Relaxed structures: KTa0.25Sb0.75O3/KTaO3 on SrTiO3(001)

Each layer is strained to the substrate's lattice, and an alloy is one ordered cell. In a superlattice, the layers' middles were held while the interfaces relaxed.

A superlattice of the two layers (K24O72Sb8Ta16), relaxed in r2SCAN:
120
Lattice="5.524 0 0 0 5.524 0 0.0001 0 48.0859" pbc="T T T"
Ta 2.762 2.762 -0.004
O 0 0 2
K 2.762 0 2.001
K 0 2.762 2.001
O 2.762 2.762 2
Sb 0 0 3.99
O 1.38 1.382 3.988
O 4.142 1.38 3.988
Sb 2.762 2.762 3.994
O 1.382 4.143 3.988
O 4.143 4.142 3.988
O 0 0 5.982
K 2.762 0 5.975
K 0 2.762 5.975
O 2.762 2.762 5.98
Ta 0 0 7.98
O 1.384 1.383 7.98
O 4.141 1.384 7.98
Sb 2.762 2.762 7.98
O 1.383 4.14 7.98
O 4.14 4.141 7.98
O 0 0 9.978
K 2.762 0 9.985
K 0 2.762 9.985
O 2.762 2.762 9.98
Sb 0 0 11.97
O 1.38 1.383 11.97
O 4.141 1.38 11.97
Sb 2.762 2.762 11.97
O 1.383 4.144 11.97
O 4.144 4.141 11.97
O 0 0 13.962
K 2.762 0 13.955
K 0 2.762 13.955
O 2.762 2.762 13.959
Ta 0 0 15.962
O 1.384 1.383 15.961
O 4.141 1.384 15.961
Sb 2.762 2.762 15.96
O 1.384 4.14 15.961
O 4.14 4.14 15.961
O 0 0 17.96
K 2.762 0 17.968
K 0 2.762 17.968
O 2.762 2.762 17.963
Sb 0 0 19.955
O 1.38 1.382 19.957
O 4.142 1.38 19.957
Sb 2.762 2.762 19.952
O 1.382 4.144 19.957
O 4.144 4.142 19.957
O 0 0 21.947
K 2.762 0 21.946
K 0 2.762 21.946
O 2.762 2.762 21.947
Ta 0 0 23.954
O 1.381 1.381 23.962
O 4.143 1.381 23.962
Ta 2.762 2.762 23.953
O 1.381 4.143 23.962
O 4.143 4.143 23.962
O 0 0 25.961
K 2.762 0 25.962
K 0 2.762 25.962
O 2.762 2.762 25.961
Ta 0 0 27.974
O 1.381 1.381 27.975
O 4.143 1.381 27.974
Ta 2.762 2.762 27.974
O 1.381 4.143 27.975
O 4.143 4.143 27.974
K 2.762 0 29.986
O 5.523 0 29.986
K 0 2.762 29.986
O 2.763 2.762 29.986
Ta 0 0 31.999
O 1.379 1.383 31.998
O 4.141 1.379 32
Ta 2.762 2.762 31.999
O 1.383 4.145 31.998
O 4.145 4.141 32
O 0.001 0 34.01
K 2.762 0 34.01
K 0 2.762 34.01
O 2.761 2.762 34.01
Ta 0 0 36.021
O 1.379 1.383 36.022
O 4.141 1.379 36.02
Ta 2.762 2.762 36.021
O 1.383 4.145 36.022
O 4.145 4.141 36.02
K 2.762 0 38.032
O 5.523 0 38.032
K 0 2.762 38.032
O 2.763 2.762 38.032
Ta 0 0 40.042
O 1.381 1.381 40.042
O 4.143 1.381 40.043
Ta 2.762 2.762 40.043
O 1.381 4.143 40.042
O 4.143 4.143 40.043
O 0 0 42.053
K 2.762 0 42.053
K 0 2.762 42.053
O 2.762 2.762 42.053
Ta 0 0 44.063
O 1.381 1.381 44.063
O 4.143 1.381 44.063
Ta 2.762 2.762 44.064
O 1.381 4.143 44.063
O 4.143 4.143 44.063
O 0 0 46.074
K 2.762 0 46.073
K 0 2.762 46.073
O 2.763 2.762 46.075
Ta 0 0 48.08
O 1.382 1.38 48.072
O 4.144 1.381 48.072
O 1.382 4.143 48.072
O 4.144 4.142 48.072
